Relaxed structures from a DFT study of As on Ga's site next to a vacancy of Ga in GaAs (F-43m)

They can include metastable forms and reference structures, such as a clean host or a free molecule. Learned potentials proposed many of the starting structures, and made any amorphous part.

A periodic cell (As129Ga126, charge -1), relaxed in DD-r2SCAN (8.6% exact exchange):
255
Lattice="-11.3151 11.3151 11.3151 11.3151 -11.3151 11.3151 11.3151 11.3151 -11.3151" pbc="T T T"
As 9.893 9.898 -7.061
Ga 8.483 14.135 -5.665
Ga 8.474 8.474 -5.65
Ga 14.142 8.481 -5.648
Ga 11.309 11.309 -5.644
As 9.898 7.067 -4.24
As 15.559 7.065 -4.245
As 7.067 9.9 -4.242
As 12.727 9.898 -4.236
As 9.894 12.728 -4.24
As 7.07 15.555 -4.25
Ga 11.322 2.828 -2.828
Ga 17.028 2.768 -2.753
Ga 8.48 5.652 -2.824
Ga 14.146 5.652 -2.82
Ga 5.65 8.483 -2.827
Ga 11.307 8.485 -2.818
Ga 8.479 11.313 -2.822
Ga 5.655 14.143 -2.83
As 4.221 4.226 -1.418
As 9.901 4.243 -1.414
As 15.561 4.236 -1.422
As 7.062 7.065 -1.412
As 12.726 7.072 -1.412
As 4.24 9.9 -1.412
As 9.893 9.901 -1.407
As 1.416 12.728 -1.415
As 7.067 12.731 -1.41
As 4.236 15.561 -1.415
Ga 19.674 2.781 -0.15
Ga 17.017 0.1 -0.08
Ga 11.324 0.005 -0.004
Ga 2.82 2.825 0.033
Ga 8.488 2.828 0
Ga 14.146 2.837 0.001
Ga 5.643 5.648 0.005
Ga 16.968 5.642 -0.003
Ga 11.308 5.664 0.008
Ga 2.821 8.484 0
Ga 8.473 8.486 0.012
Ga 14.138 8.486 0.007
Ga 0.003 11.311 0.005
Ga 5.657 11.311 0.01
Ga 2.833 14.136 0.006
Ga 0 16.969 0.001
Ga 5.657 16.967 0.002
Ga 2.837 19.774 -0.048
As 1.44 -1.422 1.442
As 4.26 1.417 1.414
As 9.903 1.417 1.415
As 15.553 1.41 1.405
As 21.198 1.42 1.38
As 7.075 4.244 1.413
As 12.723 4.247 1.416
As 18.402 4.221 1.406
As 1.407 4.257 1.409
As 4.241 7.075 1.415
As 9.897 7.079 1.421
As 15.559 7.068 1.416
As 1.422 9.903 1.424
As 7.07 9.903 1.425
As 12.723 9.899 1.42
As -1.416 12.728 1.418
As 4.247 12.728 1.424
As 9.894 12.73 1.424
As 1.413 15.554 1.415
As 7.066 15.556 1.424
As 4.233 18.392 1.419
Ga 19.779 -0.059 2.808
Ga 8.492 0.003 2.829
Ga 14.143 0.009 2.821
Ga 0.031 2.825 2.822
Ga 5.668 2.84 2.838
Ga 11.311 2.84 2.837
Ga 16.959 2.829 2.809
Ga 2.83 5.665 2.832
Ga 8.48 5.668 2.837
Ga 14.134 5.663 2.833
Ga -0.002 8.484 2.823
Ga 5.654 8.488 2.845
Ga 0.004 14.136 2.835
Ga 2.832 16.956 2.834
Ga -0.05 19.774 2.839
Ga 2.856 0.046 2.858
Ga 11.291 8.509 2.852
Ga 2.851 11.305 2.852
Ga 8.484 11.315 2.86
Ga 5.674 14.121 2.857
As 12.729 -4.247 4.245
As 4.241 -1.422 4.243
As 9.901 -1.415 4.242
As 15.557 -1.414 4.234
As 7.076 1.416 4.246
As 12.725 1.416 4.244
As 18.397 1.414 4.215
As -1.42 4.226 4.223
As 4.243 4.246 4.245
As 15.556 4.243 4.24
As 1.413 7.075 4.242
As 7.076 7.077 4.248
As 12.719 7.078 4.245
As -1.414 9.9 4.242
As 1.422 12.728 4.248
As -1.417 15.561 4.238
As 4.247 15.552 4.249
As 1.417 18.392 4.235
As 1.413 1.417 4.262
As 9.899 4.256 4.253
As 4.276 9.913 4.277
As 9.891 9.906 4.276
As 7.08 12.723 4.279
Ga 16.977 -0.003 5.641
Ga 0.003 5.648 5.645
Ga 8.487 -2.834 5.654
Ga 14.144 -2.828 5.652
Ga 5.659 0.004 5.661
Ga 11.313 0.003 5.658
Ga 2.836 2.84 5.67
Ga 8.485 2.841 5.665
Ga 14.139 2.832 5.656
Ga 5.656 5.674 5.657
Ga 11.301 5.686 5.68
Ga 16.966 5.657 5.654
Ga -2.829 8.483 5.652
Ga 2.844 8.488 5.656
Ga 14.12 8.498 5.664
Ga 8.401 8.55 5.714
Ga 0.008 11.311 5.658
Ga -2.831 14.143 5.657
Ga 2.855 14.121 5.676
Ga 5.673 16.948 5.675
Ga 0 16.967 5.659
Ga 5.759 11.248 5.761
As 9.896 -4.25 7.069
As 15.552 -4.247 7.072
As 7.07 -1.418 7.072
As 12.728 -1.415 7.07
As 4.244 1.416 7.077
As 9.899 1.417 7.074
As 15.562 1.414 7.063
As 1.411 4.244 7.077
As 12.723 4.247 7.071
As 7.073 4.256 7.074
As -1.414 7.065 7.063
As 4.246 7.077 7.077
As 9.884 7.11 7.078
As 15.55 7.075 7.066
As -4.244 9.9 7.069
As 1.424 9.903 7.071
As 12.681 9.908 7.051
As -1.412 12.731 7.068
As 4.278 12.723 7.081
As 7.071 15.523 7.073
As -4.252 15.555 7.072
As 1.423 15.556 7.067
As 7.248 10.012 7.249
As 9.726 12.568 7.2
Ga 5.712 8.55 8.403
Ga 8.467 -5.675 8.469
Ga 14.126 -5.663 8.48
Ga 5.653 -2.834 8.489
Ga 11.307 -2.833 8.479
Ga 2.827 0.003 8.493
Ga 8.485 0.001 8.487
Ga 14.146 -0.002 8.482
Ga -0.002 2.828 8.49
Ga 5.663 2.841 8.487
Ga 11.314 2.832 8.491
Ga -2.826 5.652 8.482
Ga 2.835 5.668 8.482
Ga 8.487 5.686 8.489
Ga 14.135 5.662 8.483
Ga -5.652 8.474 8.476
Ga 0.01 8.486 8.475
Ga 11.259 8.551 8.531
Ga -2.824 11.313 8.481
Ga 2.859 11.315 8.486
Ga -5.667 14.135 8.485
As 9.733 10.104 9.735
As 7.198 12.567 9.727
As 9.884 -7.087 9.885
As 7.067 -4.25 9.898
As 12.721 -4.245 9.899
As 4.24 -1.415 9.903
As 9.9 -1.416 9.902
As 1.413 1.417 9.905
As 7.072 1.417 9.901
As -1.416 4.243 9.903
As 9.897 4.248 9.898
As 4.251 4.256 9.901
As -4.241 7.067 9.9
As 1.419 7.079 9.899
As 7.076 7.11 9.885
As 12.701 7.08 9.884
As -7.063 9.898 9.895
As -1.409 9.901 9.894
As 4.274 9.906 9.893
As -4.242 12.728 9.896
As 1.423 12.73 9.896
Ga 11.287 -5.667 11.289
Ga 8.477 -2.833 11.309
Ga -0.006 0.005 11.325
Ga 5.656 0.003 11.314
Ga -2.83 2.828 11.324
Ga 2.835 2.84 11.312
Ga 8.489 2.832 11.316
Ga 0.006 5.664 11.31
Ga 5.679 5.686 11.302
Ga -2.82 8.485 11.309
Ga 2.85 8.509 11.293
Ga 8.53 8.55 11.261
As 11.279 11.248 11.281
Ga -5.646 11.309 11.311
As 9.897 -4.245 12.723
As 7.068 -1.415 12.73
As 4.242 1.416 12.727
As 1.414 4.247 12.725
As 7.069 4.247 12.725
As -1.414 7.072 12.728
As 4.243 7.078 12.721
As 9.883 7.08 12.702
As -4.238 9.898 12.729
As 1.418 9.9 12.725
As 7.049 9.908 12.683
Ga 8.478 -5.663 14.128
Ga 5.65 -2.828 14.145
Ga 2.819 0.009 14.144
Ga 8.48 -0.002 14.147
Ga 0 2.838 14.148
Ga 5.655 2.832 14.141
Ga -2.822 5.653 14.148
Ga 2.831 5.663 14.136
Ga 8.481 5.662 14.137
Ga -5.65 8.481 14.144
Ga 0.005 8.486 14.14
Ga 5.662 8.498 14.122
As 7.071 -4.247 15.554
As 4.232 -1.414 15.559
As 1.404 1.41 15.555
As 7.061 1.414 15.564
As -1.423 4.237 15.562
As 4.239 4.243 15.557
As -4.247 7.065 15.561
As 7.064 7.075 15.552
Ga 5.64 -0.003 16.979
Ga -0.082 0.1 17.018
Ga -2.755 2.768 17.03
Ga 2.807 2.829 16.961
Ga -0.004 5.642 16.97
Ga 5.652 5.657 16.968
As 4.213 1.414 18.399
As 1.404 4.221 18.404
Ga -0.152 2.781 19.676
Ga 2.806 -0.059 19.781
As 1.378 1.42 21.199

A periodic cell (As129Ga126, charge -2, net moment 1 μB), relaxed in DD-r2SCAN (8.6% exact exchange):
255
Lattice="-11.3151 11.3151 11.3151 11.3151 -11.3151 11.3151 11.3151 11.3151 -11.3151" pbc="T T T"
As 9.898 9.897 -7.077
Ga 8.483 8.481 -5.66
Ga 11.31 11.308 -5.658
Ga 8.48 14.138 -5.665
Ga 14.148 8.476 -5.647
As 9.899 7.068 -4.243
As 15.562 7.061 -4.24
As 7.07 9.9 -4.246
As 12.728 9.898 -4.242
As 9.897 12.727 -4.245
As 7.069 15.557 -4.247
Ga 11.323 2.822 -2.821
Ga 17.032 2.763 -2.751
Ga 14.148 5.649 -2.817
Ga 8.482 5.655 -2.827
Ga 5.654 8.485 -2.83
Ga 11.31 8.486 -2.823
Ga 8.482 11.313 -2.827
Ga 5.655 14.142 -2.828
As 4.23 4.235 -1.419
As 9.9 4.242 -1.414
As 15.562 4.236 -1.42
As 7.067 7.069 -1.413
As 12.725 7.073 -1.413
As 4.241 9.899 -1.413
As 9.896 9.902 -1.41
As 1.413 12.729 -1.413
As 7.069 12.729 -1.411
As 4.24 15.559 -1.414
Ga 17.027 0.097 -0.078
Ga 19.664 2.792 -0.121
Ga 11.323 0.005 -0.003
Ga 2.809 2.816 -0.003
Ga 8.484 2.828 0
Ga 14.149 2.836 0.004
Ga 5.647 5.651 0
Ga 11.308 5.664 0.008
Ga 16.957 5.653 0.002
Ga 2.821 8.479 -0.002
Ga 8.477 8.488 0.01
Ga 14.133 8.492 0.007
Ga 0.002 11.311 0.003
Ga 5.658 11.309 0.009
Ga 2.834 14.138 0.007
Ga 0.003 16.976 0.003
Ga 5.672 16.953 0.006
Ga 2.85 19.758 -0.014
As 4.239 1.408 1.409
As 9.901 1.417 1.415
As 15.558 1.41 1.406
As 21.133 1.459 1.401
As 1.401 4.241 1.402
As 7.07 4.241 1.413
As 12.723 4.247 1.417
As 18.383 4.242 1.408
As 4.238 7.07 1.413
As 9.896 7.077 1.422
As 15.549 7.077 1.417
As 1.418 9.9 1.419
As 7.07 9.901 1.426
As 12.721 9.902 1.422
As -1.414 12.729 1.414
As 4.247 12.727 1.423
As 9.899 12.725 1.426
As 7.078 15.544 1.425
As 1.416 15.555 1.416
As 4.258 18.367 1.422
As 1.484 21.132 1.485
Ga 8.487 0.002 2.829
Ga 14.146 0.011 2.821
Ga 19.773 -0.033 2.809
Ga -0.004 2.816 2.81
Ga 5.653 2.829 2.826
Ga 11.309 2.84 2.836
Ga 16.96 2.833 2.814
Ga 2.821 5.652 2.822
Ga 8.475 5.666 2.837
Ga 14.131 5.666 2.836
Ga -0.003 8.479 2.822
Ga 5.651 8.483 2.843
Ga 2.844 11.303 2.845
Ga 0.006 14.138 2.835
Ga 2.839 16.954 2.839
Ga 2.851 0.001 2.852
Ga 11.289 8.51 2.855
Ga 8.485 11.313 2.863
Ga 5.679 14.117 2.857
Ga -0.015 19.758 2.851
As 9.901 -1.415 4.241
As 15.559 -1.413 4.234
As 1.408 1.408 4.24
As 7.071 1.417 4.244
As 12.725 1.417 4.244
As 18.384 1.415 4.231
As -1.419 4.235 4.231
As 4.239 4.241 4.24
As 15.552 4.246 4.243
As 1.412 7.07 4.239
As 7.076 7.078 4.249
As 12.718 7.079 4.248
As -1.414 9.899 4.241
As 1.422 12.727 4.248
As -1.415 15.559 4.241
As 4.256 -1.423 4.257
As 9.899 4.256 4.252
As 4.264 9.91 4.265
As 9.891 9.906 4.279
As 7.078 12.72 4.28
As 4.251 15.546 4.252
As 1.421 18.367 4.259
Ga 14.146 -2.825 5.649
Ga 16.97 0.002 5.65
Ga -0.001 5.651 5.648
Ga 8.49 -2.836 5.657
Ga 5.667 -0.001 5.668
Ga 11.312 0.003 5.658
Ga 2.826 2.829 5.653
Ga 8.482 2.841 5.661
Ga 14.136 2.835 5.66
Ga 5.652 5.671 5.653
Ga 11.295 5.689 5.683
Ga 16.964 5.661 5.658
Ga -2.831 8.485 5.655
Ga 2.842 8.483 5.652
Ga 14.117 8.503 5.67
Ga 8.398 8.553 5.722
Ga 5.746 11.236 5.747
Ga 0.008 11.309 5.659
Ga -2.828 14.143 5.656
Ga 2.856 14.117 5.679
Ga 5.677 16.944 5.678
Ga 0.005 16.953 5.672
As 9.898 -4.252 7.069
As 15.556 -4.243 7.07
As 7.077 -1.419 7.078
As 12.727 -1.416 7.07
As 4.243 1.417 7.072
As 9.898 1.418 7.073
As 15.555 1.415 7.07
As 1.412 4.241 7.071
As 12.722 4.25 7.073
As 7.073 4.258 7.074
As -1.413 7.069 7.068
As 4.248 7.078 7.077
As 9.89 7.115 7.082
As 15.548 7.077 7.069
As -4.247 9.9 7.071
As 1.425 9.901 7.071
As 12.685 9.909 7.059
As -1.412 12.729 7.07
As 4.279 12.72 7.079
As 1.424 15.544 7.078
As 7.074 15.52 7.075
As -4.248 15.557 7.07
As 7.236 10.029 7.237
As 9.736 12.577 7.206
Ga 5.721 8.553 8.399
Ga 8.474 -5.683 8.475
Ga 14.132 -5.663 8.476
Ga 5.656 -2.836 8.491
Ga 11.309 -2.836 8.479
Ga 2.828 0.002 8.488
Ga 8.489 0 8.49
Ga 14.142 -0.001 8.486
Ga -0.001 2.828 8.485
Ga 5.66 2.841 8.483
Ga 11.312 2.835 8.491
Ga -2.827 5.655 8.483
Ga 2.836 5.666 8.476
Ga 8.487 5.693 8.488
Ga 14.134 5.665 8.49
Ga -5.661 8.481 8.484
Ga 0.009 8.488 8.478
Ga -2.827 11.313 8.483
Ga 2.862 11.313 8.486
Ga -5.666 14.138 8.481
Ga 11.255 8.562 8.554
As 9.718 10.091 9.719
As 7.205 12.577 9.736
As 9.884 -7.096 9.885
As 7.068 -4.252 9.899
As 12.722 -4.249 9.898
As 4.24 -1.415 9.902
As 9.902 -1.418 9.902
As 1.414 1.417 9.902
As 7.072 1.418 9.899
As -1.415 4.242 9.901
As 4.251 4.256 9.9
As 9.898 4.252 9.898
As -4.243 7.068 9.9
As 1.421 7.077 9.897
As 7.081 7.115 9.891
As 12.711 7.082 9.892
As -7.077 9.897 9.899
As -1.411 9.902 9.897
As 4.278 9.906 9.892
As -4.246 12.727 9.897
As 1.425 12.725 9.9
Ga 11.286 -5.677 11.287
Ga 8.478 -2.836 11.31
Ga -0.004 0.005 11.324
Ga 5.657 0.003 11.313
Ga -2.822 2.822 11.324
Ga 2.836 2.84 11.31
Ga 8.49 2.835 11.313
Ga 0.007 5.664 11.309
Ga 5.682 5.689 11.296
Ga -2.824 8.486 11.31
Ga 2.854 8.51 11.29
Ga 8.553 8.562 11.256
Ga -5.658 11.308 11.311
As 11.277 11.261 11.278
As 9.897 -4.249 12.723
As 7.069 -1.416 12.728
As 4.243 1.417 12.726
As 1.416 4.247 12.724
As 7.072 4.25 12.723
As -1.414 7.073 12.726
As 4.247 7.079 12.719
As 9.891 7.082 12.712
As -4.243 9.898 12.729
As 1.421 9.902 12.722
As 7.058 9.909 12.686
Ga 8.475 -5.663 14.133
Ga 5.648 -2.826 14.147
Ga 2.82 0.011 14.147
Ga 8.485 -0.001 14.142
Ga 5.659 2.835 14.137
Ga -2.818 5.649 14.149
Ga 2.835 5.666 14.132
Ga 8.489 5.665 14.135
Ga -5.648 8.476 14.149
Ga 0.006 8.492 14.134
Ga 5.669 8.503 14.118
Ga 0.003 2.836 14.15
As 7.069 7.077 15.549
As 7.069 -4.243 15.557
As 4.233 -1.413 15.56
As 1.406 1.41 15.559
As 7.069 1.415 15.556
As -1.421 4.236 15.563
As 4.243 4.246 15.553
As -4.241 7.061 15.563
As 1.416 7.077 15.55
Ga 5.649 0.002 16.971
Ga -0.079 0.097 17.028
Ga -2.752 2.763 17.033
Ga 2.813 2.833 16.961
Ga 0.001 5.653 16.958
Ga 5.657 5.661 16.965
As 4.23 1.415 18.385
As 1.407 4.242 18.384
Ga -0.122 2.792 19.665
Ga 2.808 -0.033 19.774
As 1.4 1.459 21.134

A periodic cell (As129Ga126, charge -2, net moment 1 μB), relaxed in r2SCAN:
255
Lattice="-11.3357 11.3357 11.3357 11.3357 -11.3357 11.3357 11.3357 11.3357 -11.3357" pbc="T T T"
As 9.915 9.916 -7.09
Ga 8.499 8.497 -5.671
Ga 14.174 8.492 -5.658
Ga 11.33 11.328 -5.668
Ga 8.496 14.164 -5.676
As 9.918 7.081 -4.25
As 7.083 9.918 -4.253
As 9.914 12.751 -4.252
As 7.082 15.585 -4.254
As 15.591 7.074 -4.248
As 12.751 9.916 -4.249
Ga 11.344 2.827 -2.826
Ga 17.063 2.768 -2.755
Ga 8.498 5.665 -2.832
Ga 14.174 5.659 -2.822
Ga 5.665 8.5 -2.835
Ga 11.33 8.501 -2.828
Ga 2.832 11.334 -2.834
Ga 8.497 11.334 -2.832
Ga 5.665 14.169 -2.832
As 4.238 4.242 -1.421
As 9.919 4.25 -1.416
As 15.591 4.243 -1.423
As 7.08 7.082 -1.415
As 12.749 7.085 -1.416
As 4.249 9.917 -1.416
As 9.914 9.92 -1.412
As 1.416 12.753 -1.415
As 7.082 12.752 -1.413
As 4.247 15.587 -1.417
Ga 17.058 0.097 -0.078
Ga 19.701 2.797 -0.121
Ga 11.344 0.005 -0.003
Ga 2.815 2.822 -0.002
Ga 8.499 2.833 0
Ga 14.175 2.841 0.004
Ga 5.658 5.662 0
Ga 11.328 5.674 0.008
Ga 16.988 5.663 0.002
Ga 2.827 8.495 -0.002
Ga 8.493 8.504 0.01
Ga 14.159 8.507 0.007
Ga 0.003 11.331 0.004
Ga 5.668 11.33 0.01
Ga 2.839 14.163 0.007
Ga 0.002 17.007 0.003
Ga 5.681 16.985 0.006
Ga 2.854 19.796 -0.015
As 4.247 1.411 1.411
As 9.92 1.419 1.417
As 15.586 1.413 1.409
As 21.172 1.462 1.405
As 1.404 4.249 1.405
As 7.083 4.249 1.416
As 18.417 4.249 1.411
As 12.747 4.255 1.419
As 4.247 7.083 1.416
As 9.914 7.09 1.425
As 15.578 7.089 1.42
As 1.421 9.918 1.422
As 7.083 9.92 1.429
As 12.744 9.92 1.425
As 9.917 12.749 1.429
As -1.416 12.753 1.417
As 4.255 12.75 1.426
As 1.418 15.583 1.419
As 7.09 15.573 1.427
As 4.264 18.402 1.424
As 1.484 21.176 1.485
Ga 8.503 0.002 2.834
Ga 14.172 0.011 2.826
Ga 19.809 -0.033 2.814
Ga -0.003 2.822 2.816
Ga 5.663 2.834 2.832
Ga 11.33 2.844 2.841
Ga 16.99 2.838 2.819
Ga 2.827 5.662 2.828
Ga 8.491 5.676 2.842
Ga 14.157 5.677 2.841
Ga -0.003 8.495 2.828
Ga 5.662 8.499 2.849
Ga -2.835 11.334 2.833
Ga 0.006 14.163 2.84
Ga 2.844 16.985 2.844
Ga 2.856 0.003 2.857
Ga 11.31 8.525 2.861
Ga 2.85 11.323 2.851
Ga 8.5 11.334 2.869
Ga 5.689 14.142 2.863
Ga -0.016 19.796 2.854
As 9.919 -1.418 4.249
As 15.588 -1.415 4.241
As 1.41 1.411 4.248
As 18.417 1.417 4.238
As -1.422 4.242 4.239
As 4.247 4.249 4.248
As 1.415 7.083 4.247
As -1.416 9.917 4.249
As -1.417 15.588 4.248
As 4.263 -1.426 4.264
As 7.084 1.419 4.251
As 12.749 1.419 4.252
As 9.917 4.263 4.259
As 15.581 4.253 4.251
As 7.089 7.091 4.258
As 12.741 7.092 4.256
As 4.274 9.928 4.275
As 9.909 9.924 4.288
As 7.092 12.744 4.289
As 1.425 12.75 4.256
As 4.259 15.574 4.26
As 1.423 18.402 4.265
Ga 8.506 -2.841 5.668
Ga 14.172 -2.831 5.659
Ga 5.677 -0.001 5.678
Ga 11.333 0.003 5.668
Ga 17.001 0.001 5.66
Ga 2.831 2.834 5.664
Ga 8.497 2.846 5.671
Ga 14.162 2.84 5.67
Ga -0.001 5.662 5.659
Ga 5.663 5.681 5.663
Ga 11.316 5.698 5.692
Ga 16.995 5.671 5.668
Ga -2.836 8.5 5.666
Ga 2.848 8.499 5.663
Ga 14.142 8.518 5.68
Ga 8.415 8.569 5.733
Ga 0.009 11.33 5.669
Ga 2.862 14.142 5.69
Ga -2.833 14.169 5.666
Ga 0.005 16.985 5.682
Ga 5.688 16.975 5.688
Ga 5.759 11.257 5.76
As 9.916 -4.26 7.082
As 15.585 -4.251 7.082
As 7.09 -1.422 7.091
As 12.751 -1.418 7.083
As 4.251 1.419 7.085
As 9.916 1.421 7.086
As 15.584 1.417 7.083
As 1.415 4.249 7.084
As 7.085 4.265 7.086
As 12.746 4.258 7.086
As -1.416 7.082 7.081
As 4.257 7.091 7.09
As 9.907 7.126 7.093
As 15.576 7.09 7.082
As -4.254 9.918 7.084
As 1.428 9.92 7.084
As 12.707 9.926 7.072
As 4.288 12.744 7.093
As -1.414 12.752 7.083
As 7.087 15.548 7.088
As -4.255 15.585 7.083
As 1.427 15.573 7.091
As 9.752 12.598 7.221
As 7.254 10.049 7.255
Ga 5.733 8.569 8.415
Ga 8.489 -5.693 8.49
Ga 14.157 -5.673 8.491
Ga 5.667 -2.841 8.506
Ga 11.33 -2.841 8.495
Ga 2.833 0.002 8.504
Ga 8.505 0 8.505
Ga -0.001 2.833 8.5
Ga 5.671 2.845 8.498
Ga 11.333 2.84 8.507
Ga -2.833 5.665 8.499
Ga 2.841 5.676 8.492
Ga 8.502 5.702 8.503
Ga 14.159 5.676 8.506
Ga -5.672 8.497 8.5
Ga 0.009 8.504 8.494
Ga -2.832 11.334 8.498
Ga 2.868 11.334 8.501
Ga -5.677 14.164 8.497
Ga 11.272 8.576 8.568
As 9.723 10.107 9.724
As 7.22 12.598 9.753
As 9.903 -7.11 9.903
As 7.081 -4.26 9.917
As 12.745 -4.257 9.916
As 4.248 -1.418 9.92
As 9.92 -1.421 9.921
As 1.416 1.419 9.92
As 7.085 1.421 9.917
As -1.417 4.25 9.919
As 4.258 4.263 9.917
As 9.916 4.26 9.916
As -4.251 7.081 9.918
As 1.424 7.09 9.915
As 7.092 7.126 9.908
As 12.732 7.096 9.909
As -7.09 9.916 9.916
As -1.413 9.92 9.915
As 4.287 9.924 9.91
As 1.428 12.749 9.918
As -4.253 12.751 9.915
Ga 11.307 -5.687 11.308
Ga 8.494 -2.841 11.331
Ga -0.004 0.005 11.345
Ga 5.667 0.003 11.334
Ga -2.827 2.827 11.344
Ga 2.84 2.844 11.331
Ga 8.506 2.84 11.334
Ga 0.007 5.674 11.329
Ga 5.691 5.698 11.317
Ga -2.829 8.501 11.331
Ga 2.86 8.525 11.311
Ga 8.567 8.576 11.272
Ga -5.668 11.328 11.331
As 11.292 11.278 11.293
As 9.915 -4.257 12.746
As 4.251 1.419 12.75
As 1.418 4.255 12.748
As 7.085 4.258 12.746
As -1.416 7.085 12.75
As 4.255 7.092 12.742
As 9.908 7.096 12.733
As 1.424 9.92 12.745
As 7.071 9.926 12.708
As 7.082 -1.418 12.752
As -4.25 9.916 12.752
Ga 5.679 8.518 14.143
Ga 8.49 -5.673 14.158
Ga 5.658 -2.831 14.173
Ga 2.825 0.011 14.173
Ga 0.003 2.841 14.176
Ga 5.669 2.84 14.163
Ga -2.823 5.659 14.175
Ga 2.84 5.676 14.158
Ga 8.505 5.676 14.16
Ga -5.659 8.492 14.174
Ga 0.006 8.507 14.16
As 7.082 -4.251 15.585
As 4.241 -1.415 15.589
As 1.408 1.413 15.587
As 7.082 1.417 15.585
As -1.423 4.243 15.592
As 4.25 4.253 15.582
As -4.249 7.074 15.592
As 1.419 7.089 15.579
As 7.082 7.09 15.577
Ga 5.659 0.001 17.002
Ga 2.818 2.838 16.991
Ga 0.001 5.663 16.989
Ga 5.667 5.671 16.996
Ga -0.079 0.097 17.059
Ga -2.756 2.768 17.064
As 4.237 1.417 18.418
As 1.41 4.249 18.418
Ga -0.122 2.797 19.702
Ga 2.813 -0.033 19.81
As 1.404 1.462 21.173
